Relaxed structures from a DFT study of amorphous Ta60Si15N25; melt-quenched

They can include metastable forms, forms that only their symmetry keeps from distorting, and reference structures, such as a clean host or a free molecule. Many lattices were held, and may come from another functional. Learned potentials proposed many of the starting structures, and made any amorphous part.

A cell of the glass (35 N, 21 Si and 84 Ta atoms), relaxed in PBEsol with its volume free:
140
Lattice="12.5936 0 0 0 12.5936 0 0 0 12.5936" pbc="T T T"
Ta 6.141 3.095 0.001
Ta 9.265 3.98 -0.001
Ta 1.358 9.379 0.336
Ta 8.959 11.674 0.368
Si 8.014 1.518 0.727
Ta 7.926 8.667 0.671
N 5.667 8.942 0.698
Ta 4.969 0.14 0.905
N 0.729 5.233 0.858
Ta 10.763 1.702 0.953
Si 2.778 7.302 0.994
Ta 12.102 11.738 1.055
Ta 10.948 9.208 1.225
Ta 7.462 5.613 1.473
Si 0.777 1.576 1.623
Ta 3.429 2.342 1.594
Ta 3.871 9.811 1.669
N 10.425 3.567 1.771
Ta 0.232 7.014 1.797
Ta 5.263 7.251 1.831
Ta 2.237 12.029 1.782
N 10.711 7.262 1.885
N 10.279 12.538 1.917
Si 5.043 4.385 2.112
Ta 6.542 10.593 2.138
Ta 2.325 5.05 2.28
Ta 10.103 5.45 2.536
N 6.401 0.041 2.586
Si 8.92 9.984 2.596
Ta 8.445 3.043 2.73
Si 7.772 7.909 3.022
Ta 8.494 0.202 3.09
Ta 5.827 2.005 3.138
Ta 11.815 3.106 3.288
Ta 0.856 9.99 3.266
N 4.951 10.597 3.353
N 8.315 5.118 3.493
Ta 11.673 0.314 3.587
Ta 2.907 7.837 3.606
Si 10.915 10.484 3.553
Si 3.597 0.623 3.694
N 0.953 4.391 3.752
Ta 10.647 7.907 3.948
Si 4.227 5.704 4.029
Ta 5.67 8.827 4.2
Ta 6.48 4.712 4.344
N 0.532 1.602 4.445
Ta 2.162 2.761 4.351
Si 0.521 7.714 4.509
Ta 3.396 10.611 4.564
Ta 5.959 12.041 4.644
Si 9.739 1.909 4.74
Ta 11.931 5.303 4.842
N 5.315 3.036 4.882
N 8.006 11.903 5.064
Ta 1.387 12.308 5.127
Ta 9.381 4.324 5.181
Ta 2.053 5.707 5.227
Ta 8.225 9.83 5.16
Ta 7.947 6.863 5.282
N 3.95 8.703 5.385
Ta 7.142 2.311 5.723
Ta 11.913 9.845 5.79
Ta 9.936 12.181 5.768
N 12.045 12.194 5.798
N 6.68 8.437 6.023
Ta 11.938 1.774 6.175
N 2.837 2.41 6.24
Ta 4.937 6.937 6.201
N 5.995 0.692 6.395
Ta 4.268 3.961 6.401
Ta 3.896 0.733 6.471
Si 10.024 8.208 6.458
Ta 2.141 8.611 6.454
Ta 12.436 6.99 6.95
Ta 5.245 9.8 6.883
Ta 1.434 3.809 7.04
Si 11.455 4.103 7.248
Si 2.615 11.16 7.174
Ta 7.388 11.908 7.153
Ta 6.952 4.893 7.309
Ta 9.696 5.866 7.298
Ta 9.415 2.541 7.5
N 7.433 2.924 7.772
N 4.938 5.46 7.752
Ta 7.714 8.136 7.82
Ta 12.385 11.734 7.862
N 1.02 2.075 8.134
Ta 2.805 6.189 8.082
Ta 10.057 10.188 8.116
Si 9.874 0.167 8.273
Ta 5.868 1.681 8.31
N 2.946 4.1 8.406
Si 0.032 9.184 8.392
N 3.948 1.074 8.672
Ta 2.015 0.471 8.975
N 6.786 0.005 9.075
Ta 11.811 1.781 9.075
Si 0.161 5.577 9.063
Ta 3.063 9.518 9.112
Ta 5.314 6.899 9.225
Ta 4.769 11.771 9.235
Si 8.217 5.924 9.416
Ta 10.587 7.413 9.367
N 8.931 8.942 9.371
Si 5.705 9.413 9.445
Ta 4.589 4.07 9.606
Ta 1.477 3.451 9.82
Ta 10.396 4.369 9.81
N 3.353 7.325 9.792
Ta 7.918 10.964 9.764
N 0.116 12.514 9.82
Ta 7.6 3.375 9.87
Ta 1.353 7.685 10.131
N 5.731 2.437 10.503
Ta 10.891 11.929 10.582
Ta 7.525 8.082 10.656
Ta 9.571 1.749 10.902
N 8.794 12.429 10.96
Ta 6.834 0.67 11.09
Ta 3.778 1.675 11.075
N 3.076 3.837 11.109
N 2.352 9.355 11.058
Ta 9.969 9.362 11.16
Ta 6.491 5.544 11.348
Si 11.862 2.932 11.394
N 4.867 12.334 11.366
Ta 0.896 0.799 11.604
Ta 4.183 8.278 11.622
Ta 3.051 11.262 11.579
Ta 12.297 5.467 11.662
N 8.036 10.025 11.679
Si 12.063 7.966 11.793
Ta 5.963 10.529 11.911
N 10.838 10.789 12.343
Ta 4.053 5.101 12.409
N 7.645 6.831 12.37
Ta 9.887 6.782 12.527
N 1.194 11.473 12.466
Ta 1.577 3.542 12.579

A cell of the glass (35 N, 21 Si and 84 Ta atoms), relaxed in PBEsol with its volume free:
140
Lattice="12.6144 0 0 0 12.6144 0 0 0 12.6144" pbc="T T T"
Ta 7.219 5.111 0.055
Ta 12.283 7.135 0.052
N 11.312 5.261 0.341
Ta 9.859 10.485 0.277
Ta 1.796 12.599 0.287
N 10.808 8.625 0.406
Ta 3.064 8.284 0.642
Ta 8.359 7.77 0.659
Ta 4.684 4.107 0.79
Ta 11.741 0.677 0.921
N 7.383 1.5 1.03
Si 3.846 1.704 0.972
N 10.235 2.471 1.114
N 0.151 2.773 1.083
N 6.647 9.054 1.222
Ta 12.499 9.949 1.233
Ta 2.561 5.672 1.381
Ta 9.67 4.586 1.543
Ta 5.513 7.184 1.451
Si 2.481 10.554 1.645
N 8.44 11.459 1.571
Ta 0.026 4.736 1.808
N 9.408 6.727 2.076
Ta 4.921 9.754 2.248
Ta 1.602 2.147 2.273
Ta 6.923 3.052 2.359
N 2.366 7.441 2.371
Ta 10.303 8.616 2.639
Ta 4.028 12.409 2.685
Ta 7.507 5.924 2.805
Ta 7.714 9.922 2.818
N 5.985 11.541 2.815
Ta 10.264 11.593 2.812
Ta 7.596 0.279 2.9
Ta 0.498 7.593 2.897
N 11.709 0.436 3.124
Ta 10.468 2.013 3.09
Si 4.786 5.311 3.188
Ta 0.943 12.111 3.188
N 8.465 2.168 3.533
Ta 4.089 2.681 3.555
Si 1.966 4.418 3.617
N 0.007 5.71 3.675
Ta 10.584 6.147 3.656
Si 12.198 9.971 3.911
Si 6.014 8.062 4.034
Ta 3.434 7.69 4.061
N 6.016 2.659 4.174
Si 3.069 10.348 4.156
Ta 11.912 3.876 4.491
Ta 8.979 4.044 4.461
Ta 5.595 11.199 4.933
N 1.001 0.208 5.139
N 6.942 0.169 5.102
Ta 1.378 2.208 5.073
Ta 6.346 4.429 5.149
Ta 8.195 7.071 5.175
Ta 9.792 10.335 5.167
Ta 3.141 0.117 5.343
Ta 11.449 0.268 5.32
Si 1.208 8.624 5.252
Ta 8.679 1.23 5.381
Si 10.686 7.939 5.457
N 3.471 2.337 5.584
Ta 3.46 4.712 5.628
Ta 0.742 6.168 5.55
Si 7.41 9.531 5.633
Ta 5.521 1.597 5.862
Si 5.303 6.686 6.003
N 8.282 5.13 6.077
Ta 0.803 10.972 6.121
N 9.6 12.153 6.169
Si 10.535 2.756 6.416
Si 3.001 7.261 6.639
Ta 10.369 5.565 6.702
Ta 3.359 9.939 6.763
N 0.948 2.079 7.045
Ta 7.613 11.815 6.998
Ta 8.066 3.329 7.197
Ta 0.088 3.952 7.253
N 12.5 6.097 7.421
Ta 12.269 8.233 7.446
Si 4.942 11.961 7.383
N 12.223 12.169 7.365
Ta 2.83 2.509 7.636
Ta 7.291 6.063 7.635
Ta 8.93 8.55 7.623
Si 2.541 12.378 7.885
Ta 5.261 4.188 7.956
Ta 6.155 9.752 7.966
Ta 10.343 11.85 8.06
Ta 2.379 5.371 8.31
N 6.942 7.927 8.435
Ta 12.395 1.306 8.501
N 6.699 2.81 8.691
Ta 4.887 7.224 8.666
Ta 2.08 8.407 8.767
N 10.27 1.096 8.934
Ta 5.247 1.379 8.963
Ta 0.511 10.958 8.973
Ta 10.343 3.287 9.12
Si 9.474 6.158 9.051
Si 10.892 9.631 9.1
N 4.172 5.417 9.357
Ta 12.126 6.051 9.415
Ta 8.137 1.498 9.466
Ta 3.73 10.777 9.551
Ta 6.399 11.768 9.865
Ta 0.803 3.611 9.967
Ta 7.518 4.332 9.993
Ta 8.672 10.327 10.015
Ta 2.496 0.975 10.172
Ta 7.539 7.334 10.346
Si 0.051 8.441 10.322
Ta 3.773 3.624 10.394
N 8.303 12.302 10.442
N 11.502 4.391 10.466
Si 3.701 8.422 10.742
N 4.384 1.638 10.808
Ta 10.295 0.188 10.864
Ta 10.161 8.074 10.979
Si 0.193 1.218 11.147
Ta 1.962 6.41 11.1
N 2.811 11.757 11.209
N 5.734 4.196 11.339
Ta 9.884 5.383 11.428
Ta 4.844 6.158 11.367
Ta 1.765 9.955 11.531
N 8.368 9.158 11.659
Si 12.17 11.292 11.683
Ta 5.965 9.248 11.835
Ta 4.619 12.375 11.946
Ta 6.076 2.237 12.037
Ta 8.848 2.614 12.139
N 3.163 4.903 12.098
N 6.282 11.241 12.07
Ta 11.509 3.236 12.169
N 6.549 7.105 12.176
Ta 1.851 3.184 12.407
Ta 7.794 12.493 12.461

A cell of the glass (35 N, 21 Si and 84 Ta atoms), relaxed in PBEsol with its volume free:
140
Lattice="12.6214 0 0 0 12.6214 0 0 0 12.6214" pbc="T T T"
N 11.33 4.95 0.01
N 3.901 6.395 0.08
N 8.874 10.313 0.414
Ta 3.404 4.387 0.509
Ta 1.947 6.936 0.495
Ta 7.693 8.502 0.523
N 2.638 8.829 0.743
Ta 1.159 1.635 0.799
N 7.138 2.495 0.845
N 2.657 12.514 0.771
N 9.602 3.193 0.883
Ta 0.446 4.479 1.057
Ta 10.504 9.259 1.062
Ta 4.604 7.982 1.292
Ta 0.64 9.538 1.328
N 10.55 7.19 1.479
Si 11.701 11.762 1.629
Ta 3.152 10.565 1.697
Ta 9.194 11.979 1.68
Ta 11.033 1.947 1.791
Ta 5.764 3.739 1.751
Ta 10.327 5.114 1.837
Ta 3.931 1.167 1.905
Ta 5.884 10.636 1.888
Ta 6.756 0.724 2.053
Ta 7.398 6.014 2.05
Ta 8.31 3.115 2.609
Ta 12.498 7.367 2.605
N 2.011 1.425 2.742
N 11.714 3.873 2.672
Si 6.677 8.277 2.947
Ta 1.086 12.216 3.023
Si 3.586 3.68 3.104
Ta 2.067 5.678 3.124
Ta 9.317 7.7 3.094
Ta 0.834 2.998 3.296
Ta 4.823 6.206 3.425
Si 2.597 8.218 3.397
N 4.46 10.871 3.355
Ta 10.91 10.13 3.718
Ta 8.057 10.418 3.683
Ta 11.212 0.28 4.138
Si 6.76 4.693 4.097
Ta 5.764 2.391 4.249
Si 9.092 5.38 4.154
Si 0.73 9.637 4.165
Ta 10.666 3.154 4.378
Ta 4.849 9.133 4.499
Ta 5.657 12.157 4.453
Ta 8.41 0.969 4.589
Ta 2.875 11.219 4.594
Ta 2.928 1.437 4.69
Si 11.18 7.639 4.815
N 1.483 5.916 5.061
N 7.6 11.762 5.202
Ta 7.054 7.024 5.391
N 11.322 11.307 5.471
Si 0.486 2.151 5.614
N 4.171 2.932 5.64
Ta 3.336 6.873 5.627
Si 9.052 8.893 5.654
N 3.986 12.587 5.719
Ta 2.269 4.12 5.751
N 6.984 2.007 5.989
N 9.59 2.126 5.967
Ta 8.255 3.805 5.986
Ta 5.138 4.679 6.156
Ta 0.545 12.086 6.186
Ta 6.781 10.186 6.321
Ta 9.445 11.495 6.331
Si 11.02 4.642 6.443
Ta 2.056 9.272 6.393
Ta 0.199 6.595 6.462
Ta 11.583 9.486 6.514
Ta 5.109 1.371 6.755
N 3.404 5.427 7.056
Ta 9.701 6.754 7.105
Si 5.047 8.39 7.058
Ta 4.146 11.061 7.107
Ta 11.215 1.642 7.233
Ta 8.288 1.475 7.54
N 0.509 10.488 7.497
Ta 1.928 1.552 7.808
N 9.964 0.113 7.939
Ta 0.423 3.994 7.932
N 11.418 7.816 7.907
Si 6.353 12.111 7.996
N 8.035 3.537 8.081
Ta 7.137 5.425 8.075
Ta 7.621 8.227 8.119
N 5.461 4.453 8.172
N 3.906 1.968 8.275
Ta 2.104 6.465 8.323
N 0.373 0.335 8.402
Ta 3.502 4.017 8.588
Ta 0.533 8.82 8.74
Ta 9.99 3.99 8.813
Si 3.261 8.79 8.831
Si 8.216 10.773 8.874
Ta 1.986 11.266 8.868
Ta 11.52 11.625 9.029
Ta 10.102 8.909 9.216
Ta 5.545 9.975 9.335
Ta 4.243 0.291 9.404
N 1.717 3.021 9.413
Ta 11.763 6.359 9.382
Ta 9.74 1.125 9.833
Ta 12.459 2.071 9.816
N 11.922 4.232 9.866
Si 6.063 7.148 9.866
Ta 7.626 3.048 10.055
Ta 7.095 0.196 10.26
Ta 3.611 6.487 10.61
Ta 8.635 6.57 10.57
Si 7.669 9.115 10.604
N 9.066 4.523 10.696
Ta 1.274 4.74 10.71
Si 1.157 7.346 10.723
N 2.892 11.671 10.685
N 10.564 7.516 10.771
Si 4.73 4.042 10.856
Ta 2.64 2.159 11.068
Ta 12.007 9.349 11.14
N 11.791 11.347 11.157
Ta 9.517 11.14 11.27
N 0.872 1.028 11.362
Ta 2.808 9.496 11.36
Ta 10.62 3.391 11.565
Ta 11.459 0.57 11.946
Ta 5.673 1.955 12.036
Si 5.509 9.561 12.012
Ta 1.244 11.638 12.073
Ta 4.378 12.007 12.134
Ta 5.852 6.001 12.252
N 1.649 3.425 12.384
Ta 11.752 6.88 12.431
Ta 8.676 1.417 12.501
Si 7.059 11.884 12.542
Ta 8.067 4.244 12.557
N 7.95 6.447 12.606
